Relaxed structures from a DFT study of CO2 adsorbed on Si-terminated tetragonal MoSi2(112) precovered with 12.1 O per nm²

They can include metastable forms and reference structures, such as a clean host or a free molecule. Learned potentials proposed many of the starting structures, and made any amorphous part.

A slab (CMo24O17Si60), relaxed in rev-vdW-DF2 with the first 48 atoms held:
102
Lattice="12.8556 0 0 -3.222 9.6417 0 0 0 25" pbc="T T F"
Si 3.178 3.18 6
Si 9.606 3.18 6
Si -0.039 6.394 6
Si 6.389 6.394 6
Si 3.172 9.608 6
Si 9.6 9.608 6
Si 5.609 2.397 6.673
Si 12.036 2.397 6.673
Si 2.392 5.611 6.673
Si 8.82 5.611 6.673
Si -0.825 8.825 6.673
Si 5.603 8.825 6.673
Mo 1.581 1.583 7.321
Mo 8.009 1.583 7.321
Mo 4.793 4.797 7.321
Mo 11.22 4.797 7.321
Mo 1.576 8.011 7.321
Mo 8.004 8.011 7.321
Si 3.982 0.769 7.968
Si 10.41 0.769 7.968
Si 0.765 3.983 7.968
Si 7.193 3.983 7.968
Si 3.977 7.197 7.968
Si 10.404 7.197 7.968
Si 3.196 3.199 8.641
Si 9.624 3.199 8.641
Si -0.02 6.413 8.641
Si 6.407 6.413 8.641
Si 3.191 9.627 8.641
Si 9.619 9.627 8.641
Mo 5.597 2.385 9.289
Mo 12.024 2.385 9.289
Mo 2.38 5.599 9.289
Mo 8.808 5.599 9.289
Mo -0.836 8.813 9.289
Mo 5.591 8.813 9.289
Si 1.57 1.571 9.937
Si 7.997 1.571 9.937
Si 4.781 4.785 9.937
Si 11.209 4.785 9.937
Si 1.564 7.999 9.937
Si 7.992 7.999 9.937
Si 4 0.787 10.609
Si 10.428 0.787 10.609
Si 0.784 4.001 10.609
Si 7.212 4.001 10.609
Si 3.995 7.215 10.609
Si 10.423 7.215 10.609
Mo 3.198 3.194 11.187
Mo 9.612 3.184 11.214
Mo -0.021 6.421 11.195
Mo 6.39 6.414 11.189
Mo 9.613 9.623 11.22
Mo 3.19 9.622 11.252
Si 5.578 8.804 11.943
Si 5.581 2.431 12
Si 12.013 2.378 12.023
Si 2.422 5.56 11.983
Si 8.777 5.613 11.993
Si -0.817 8.803 12.134
Si 1.689 1.676 12.524
Si -1.538 4.863 12.494
Si 4.869 4.908 12.529
Si 8.095 8.044 12.528
Si 1.631 8.09 12.538
Si 8.09 1.634 12.563
Mo 0.823 3.988 13.109
Mo 7.199 4.02 13.111
Mo 10.406 7.172 13.119
Mo 10.419 0.723 13.211
Mo 4.048 0.811 13.213
Mo 3.942 7.248 13.213
Si 6.192 0.575 14.377
Si 5.748 8.716 14.438
Si -2.822 9.055 14.534
Si 10.095 2.705 14.608
Si 2.212 5.82 14.551
O 12.281 0.781 14.655
O 9.101 4.031 14.735
O 0.506 5.54 14.692
O 3.964 2.654 14.837
O 4.043 8.97 14.781
Si -0.015 2.441 14.938
O 5.66 7.061 14.88
Si 5.621 3.204 14.968
Si 2.42 3.36 15.022
Si 6.607 5.621 15.017
Si 9.488 5.74 15.017
Si -0.866 6.527 14.993
Si -0.143 9.193 15.101
O 6.345 1.774 15.532
O 11.395 2.981 15.601
O -1.689 9.516 15.643
O 8.03 6.125 15.748
O 2.79 4.816 15.763
O 0.089 7.702 15.761
O 1.312 2.513 15.981
O 5.77 4.519 16
O 10.852 5.803 16.016
O 3.676 0.588 17.206
C 2.798 0.727 17.985
O 1.959 0.859 18.773

A slab (CMo24O17Si60), relaxed in rev-vdW-DF2 with the first 48 atoms held:
102
Lattice="12.8556 0 0 -3.222 9.6417 0 0 0 25" pbc="T T F"
Si 3.178 3.18 6
Si 9.606 3.18 6
Si -0.039 6.394 6
Si 6.389 6.394 6
Si 3.172 9.608 6
Si 9.6 9.608 6
Si 5.609 2.397 6.673
Si 12.036 2.397 6.673
Si 2.392 5.611 6.673
Si 8.82 5.611 6.673
Si -0.825 8.825 6.673
Si 5.603 8.825 6.673
Mo 1.581 1.583 7.321
Mo 8.009 1.583 7.321
Mo 4.793 4.797 7.321
Mo 11.22 4.797 7.321
Mo 1.576 8.011 7.321
Mo 8.004 8.011 7.321
Si 3.982 0.769 7.968
Si 10.41 0.769 7.968
Si 0.765 3.983 7.968
Si 7.193 3.983 7.968
Si 3.977 7.197 7.968
Si 10.404 7.197 7.968
Si 3.196 3.199 8.641
Si 9.624 3.199 8.641
Si -0.02 6.413 8.641
Si 6.407 6.413 8.641
Si 3.191 9.627 8.641
Si 9.619 9.627 8.641
Mo 5.597 2.385 9.289
Mo 12.024 2.385 9.289
Mo 2.38 5.599 9.289
Mo 8.808 5.599 9.289
Mo -0.836 8.813 9.289
Mo 5.591 8.813 9.289
Si 1.57 1.571 9.937
Si 7.997 1.571 9.937
Si 4.781 4.785 9.937
Si 11.209 4.785 9.937
Si 1.564 7.999 9.937
Si 7.992 7.999 9.937
Si 4 0.787 10.609
Si 10.428 0.787 10.609
Si 0.784 4.001 10.609
Si 7.212 4.001 10.609
Si 3.995 7.215 10.609
Si 10.423 7.215 10.609
Mo 3.197 3.198 11.184
Mo 9.609 3.179 11.222
Mo -0.022 6.424 11.196
Mo 6.391 6.414 11.188
Mo 9.613 9.623 11.218
Mo 3.191 9.62 11.252
Si 5.588 8.8 11.94
Si 5.57 2.444 11.985
Si 12.018 2.377 12.025
Si 2.423 5.563 11.983
Si 8.775 5.613 11.997
Si -0.817 8.81 12.134
Si 1.693 1.679 12.524
Si -1.538 4.864 12.495
Si 4.87 4.91 12.531
Si 8.1 8.041 12.53
Si 1.632 8.096 12.546
Si 8.094 1.617 12.588
Mo 0.823 3.989 13.107
Mo 7.2 4.012 13.115
Mo 10.409 7.175 13.121
Mo 10.43 0.717 13.21
Mo 4.059 0.822 13.197
Mo 3.945 7.252 13.211
Si 6.287 0.654 14.262
Si 5.752 8.719 14.443
Si 2.211 5.823 14.547
Si -2.782 9.065 14.548
Si 10.092 2.704 14.597
O 12.299 0.778 14.659
O 9.097 4.03 14.73
O 0.506 5.536 14.687
O 3.954 2.655 14.847
O 4.051 8.987 14.763
Si -0.019 2.442 14.939
O 5.659 7.062 14.877
Si 5.607 3.205 14.973
Si 2.413 3.366 15.038
Si 6.604 5.62 15.016
Si 9.488 5.741 15.017
Si -0.863 6.527 14.992
Si -0.1 9.199 15.107
O 6.336 1.776 15.53
O 11.387 2.981 15.592
O -1.638 9.549 15.635
O 8.028 6.123 15.746
O 2.79 4.827 15.764
O 0.104 7.696 15.754
O 1.292 2.538 15.988
O 5.765 4.522 16.001
O 10.853 5.802 16.014
O 3.952 0.452 17.161
C 4.974 0.18 17.682
O 2.75 9.547 18.207

A slab (CMo24O17Si60), relaxed in rev-vdW-DF2 with the first 48 atoms held:
102
Lattice="12.8556 0 0 -3.222 9.6417 0 0 0 25" pbc="T T F"
Si 3.178 3.18 6
Si 9.606 3.18 6
Si -0.039 6.394 6
Si 6.389 6.394 6
Si 3.172 9.608 6
Si 9.6 9.608 6
Si 5.609 2.397 6.673
Si 12.036 2.397 6.673
Si 2.392 5.611 6.673
Si 8.82 5.611 6.673
Si -0.825 8.825 6.673
Si 5.603 8.825 6.673
Mo 1.581 1.583 7.321
Mo 8.009 1.583 7.321
Mo 4.793 4.797 7.321
Mo 11.22 4.797 7.321
Mo 1.576 8.011 7.321
Mo 8.004 8.011 7.321
Si 3.982 0.769 7.968
Si 10.41 0.769 7.968
Si 0.765 3.983 7.968
Si 7.193 3.983 7.968
Si 3.977 7.197 7.968
Si 10.404 7.197 7.968
Si 3.196 3.199 8.641
Si 9.624 3.199 8.641
Si -0.02 6.413 8.641
Si 6.407 6.413 8.641
Si 3.191 9.627 8.641
Si 9.619 9.627 8.641
Mo 5.597 2.385 9.289
Mo 12.024 2.385 9.289
Mo 2.38 5.599 9.289
Mo 8.808 5.599 9.289
Mo -0.836 8.813 9.289
Mo 5.591 8.813 9.289
Si 1.57 1.571 9.937
Si 7.997 1.571 9.937
Si 4.781 4.785 9.937
Si 11.209 4.785 9.937
Si 1.564 7.999 9.937
Si 7.992 7.999 9.937
Si 4 0.787 10.609
Si 10.428 0.787 10.609
Si 0.784 4.001 10.609
Si 7.212 4.001 10.609
Si 3.995 7.215 10.609
Si 10.423 7.215 10.609
Mo 3.2 3.192 11.188
Mo 9.614 3.188 11.213
Mo -0.023 6.422 11.194
Mo 6.39 6.415 11.19
Mo 3.188 9.621 11.24
Mo 9.615 9.622 11.223
Si 5.57 8.806 11.947
Si 5.59 2.426 12.002
Si 12.011 2.376 12.025
Si 2.42 5.558 11.984
Si 8.778 5.615 11.999
Si -0.818 8.803 12.119
Si 1.689 1.675 12.524
Si -1.538 4.866 12.494
Si 4.866 4.908 12.529
Si 8.092 8.046 12.528
Si 1.635 8.085 12.527
Si 8.087 1.643 12.551
Mo 0.822 3.982 13.108
Mo 7.194 4.022 13.113
Mo 10.408 7.182 13.13
Mo 10.407 0.726 13.212
Mo 4.052 0.804 13.208
Mo 3.94 7.247 13.213
Si 5.736 8.722 14.447
Si 6.137 0.547 14.454
Si 2.207 5.81 14.55
Si 10.07 2.71 14.598
Si -2.856 9.062 14.554
O 12.248 0.786 14.668
O 9.076 4.036 14.729
O 0.5 5.522 14.697
O 4.03 8.971 14.788
Si -0.039 2.445 14.941
O 3.953 2.645 14.852
O 5.653 7.064 14.865
Si 5.609 3.202 14.975
Si 2.406 3.345 15.041
Si 6.597 5.627 15.011
Si 9.474 5.742 15.02
Si -0.874 6.499 15.005
Si -0.222 9.109 14.96
O 6.327 1.773 15.562
O 11.369 2.997 15.586
O -1.687 9.542 15.62
O 8.017 6.133 15.746
O 0.077 7.692 15.746
O 2.782 4.809 15.765
O 1.274 2.529 15.986
O 5.757 4.527 15.998
O 10.836 5.787 16.021
O 4.208 6.695 17.726
C 4.078 5.614 18.159
O 3.947 4.55 18.621

A slab (CMo24O17Si60), relaxed in rev-vdW-DF2 with the first 48 atoms held:
102
Lattice="12.8556 0 0 -3.222 9.6417 0 0 0 25" pbc="T T F"
Si 3.178 3.18 6
Si 9.606 3.18 6
Si -0.039 6.394 6
Si 6.389 6.394 6
Si 3.172 9.608 6
Si 9.6 9.608 6
Si 5.609 2.397 6.673
Si 12.036 2.397 6.673
Si 2.392 5.611 6.673
Si 8.82 5.611 6.673
Si -0.825 8.825 6.673
Si 5.603 8.825 6.673
Mo 1.581 1.583 7.321
Mo 8.009 1.583 7.321
Mo 4.793 4.797 7.321
Mo 11.22 4.797 7.321
Mo 1.576 8.011 7.321
Mo 8.004 8.011 7.321
Si 3.982 0.769 7.968
Si 10.41 0.769 7.968
Si 0.765 3.983 7.968
Si 7.193 3.983 7.968
Si 3.977 7.197 7.968
Si 10.404 7.197 7.968
Si 3.196 3.199 8.641
Si 9.624 3.199 8.641
Si -0.02 6.413 8.641
Si 6.407 6.413 8.641
Si 3.191 9.627 8.641
Si 9.619 9.627 8.641
Mo 5.597 2.385 9.289
Mo 12.024 2.385 9.289
Mo 2.38 5.599 9.289
Mo 8.808 5.599 9.289
Mo -0.836 8.813 9.289
Mo 5.591 8.813 9.289
Si 1.57 1.571 9.937
Si 7.997 1.571 9.937
Si 4.781 4.785 9.937
Si 11.209 4.785 9.937
Si 1.564 7.999 9.937
Si 7.992 7.999 9.937
Si 4 0.787 10.609
Si 10.428 0.787 10.609
Si 0.784 4.001 10.609
Si 7.212 4.001 10.609
Si 3.995 7.215 10.609
Si 10.423 7.215 10.609
Mo 3.183 3.184 11.211
Mo 9.626 3.194 11.187
Mo -0.037 6.414 11.19
Mo 6.405 6.423 11.195
Mo 3.187 9.622 11.222
Mo 9.618 9.622 11.25
Si -0.85 8.804 11.944
Si 5.579 2.379 12.03
Si 12.011 2.434 11.993
Si 2.351 5.613 11.998
Si 8.848 5.559 11.985
Si 5.608 8.805 12.12
Si 8.114 1.676 12.522
Si -1.561 4.909 12.529
Si 4.891 4.864 12.494
Si 1.668 8.045 12.528
Si 8.062 8.086 12.532
Si 1.663 1.635 12.568
Mo 0.767 4.019 13.111
Mo 7.25 3.984 13.108
Mo 3.982 7.178 13.13
Mo 3.989 0.724 13.211
Mo 10.48 0.81 13.2
Mo 10.369 7.248 13.214
Si 12.623 0.581 14.368
Si -0.681 8.718 14.441
Si 8.637 5.812 14.552
Si 3.588 9.062 14.552
O 5.834 0.785 14.664
Si 3.637 2.674 14.665
O 2.664 4.022 14.735
O 6.93 5.523 14.697
O 10.378 2.644 14.848
O -2.386 8.976 14.784
Si 6.397 2.445 14.943
O -0.77 7.063 14.882
Si -0.829 3.204 14.963
Si 8.836 3.354 15.041
Si 0.174 5.621 15.015
Si 3.055 5.73 15.017
Si 5.557 6.501 15.004
Si 6.23 9.117 14.968
O -0.099 1.775 15.537
O 4.959 2.986 15.609
O 4.757 9.543 15.618
O 6.512 7.692 15.747
O 9.219 4.815 15.765
O 1.599 6.117 15.751
O 7.712 2.53 15.987
O -0.658 4.515 15.997
O 4.415 5.782 16.021
O 2.551 1.889 17.07
C 1.674 2.267 17.756
O 0.821 2.635 18.455

A slab (CMo24O17Si60), relaxed in rev-vdW-DF2 with the first 48 atoms held:
102
Lattice="12.8556 0 0 -3.222 9.6417 0 0 0 25" pbc="T T F"
Si 3.178 3.18 6
Si 9.606 3.18 6
Si -0.039 6.394 6
Si 6.389 6.394 6
Si 3.172 9.608 6
Si 9.6 9.608 6
Si 5.609 2.397 6.673
Si 12.036 2.397 6.673
Si 2.392 5.611 6.673
Si 8.82 5.611 6.673
Si -0.825 8.825 6.673
Si 5.603 8.825 6.673
Mo 1.581 1.583 7.321
Mo 8.009 1.583 7.321
Mo 4.793 4.797 7.321
Mo 11.22 4.797 7.321
Mo 1.576 8.011 7.321
Mo 8.004 8.011 7.321
Si 3.982 0.769 7.968
Si 10.41 0.769 7.968
Si 0.765 3.983 7.968
Si 7.193 3.983 7.968
Si 3.977 7.197 7.968
Si 10.404 7.197 7.968
Si 3.196 3.199 8.641
Si 9.624 3.199 8.641
Si -0.02 6.413 8.641
Si 6.407 6.413 8.641
Si 3.191 9.627 8.641
Si 9.619 9.627 8.641
Mo 5.597 2.385 9.289
Mo 12.024 2.385 9.289
Mo 2.38 5.599 9.289
Mo 8.808 5.599 9.289
Mo -0.836 8.813 9.289
Mo 5.591 8.813 9.289
Si 1.57 1.571 9.937
Si 7.997 1.571 9.937
Si 4.781 4.785 9.937
Si 11.209 4.785 9.937
Si 1.564 7.999 9.937
Si 7.992 7.999 9.937
Si 4 0.787 10.609
Si 10.428 0.787 10.609
Si 0.784 4.001 10.609
Si 7.212 4.001 10.609
Si 3.995 7.215 10.609
Si 10.423 7.215 10.609
Mo 3.2 3.191 11.189
Mo 9.615 3.19 11.212
Mo -0.023 6.422 11.193
Mo 6.39 6.415 11.191
Mo 3.186 9.62 11.234
Mo 9.615 9.623 11.225
Si 5.567 8.809 11.946
Si 5.593 2.42 12.009
Si 12.011 2.376 12.024
Si 2.42 5.557 11.979
Si 8.778 5.616 12
Si -0.818 8.801 12.116
Si 8.086 1.648 12.544
Si 1.688 1.674 12.525
Si -1.538 4.867 12.494
Si 4.865 4.907 12.53
Si 8.091 8.048 12.528
Si 1.636 8.084 12.525
Mo 0.822 3.983 13.109
Mo 7.19 4.024 13.115
Mo 10.408 7.185 13.132
Mo 10.404 0.728 13.212
Mo 4.05 0.8 13.211
Mo 3.939 7.247 13.211
Si 5.733 8.721 14.443
Si 6.106 0.529 14.495
Si 2.212 5.804 14.536
Si 10.066 2.713 14.597
Si -2.869 9.066 14.552
O 12.238 0.792 14.669
O 9.069 4.037 14.728
O 0.501 5.529 14.697
O 4.028 8.976 14.783
Si -0.042 2.45 14.942
O 3.949 2.645 14.856
O 5.644 7.066 14.88
Si -0.245 9.096 14.945
Si 5.606 3.202 14.98
Si 2.404 3.351 15.046
Si 6.589 5.626 15.02
Si 9.468 5.743 15.02
Si -0.881 6.494 15.006
O 6.315 1.769 15.579
O 11.364 3.002 15.584
O -1.7 9.547 15.618
O 8.012 6.135 15.746
O 2.781 4.816 15.768
O 0.057 7.692 15.759
O 1.27 2.535 15.99
O 5.754 4.524 16.003
O 10.83 5.782 16.021
O 2.774 7.585 17.292
C 2.054 6.881 17.892
O 1.335 6.184 18.491
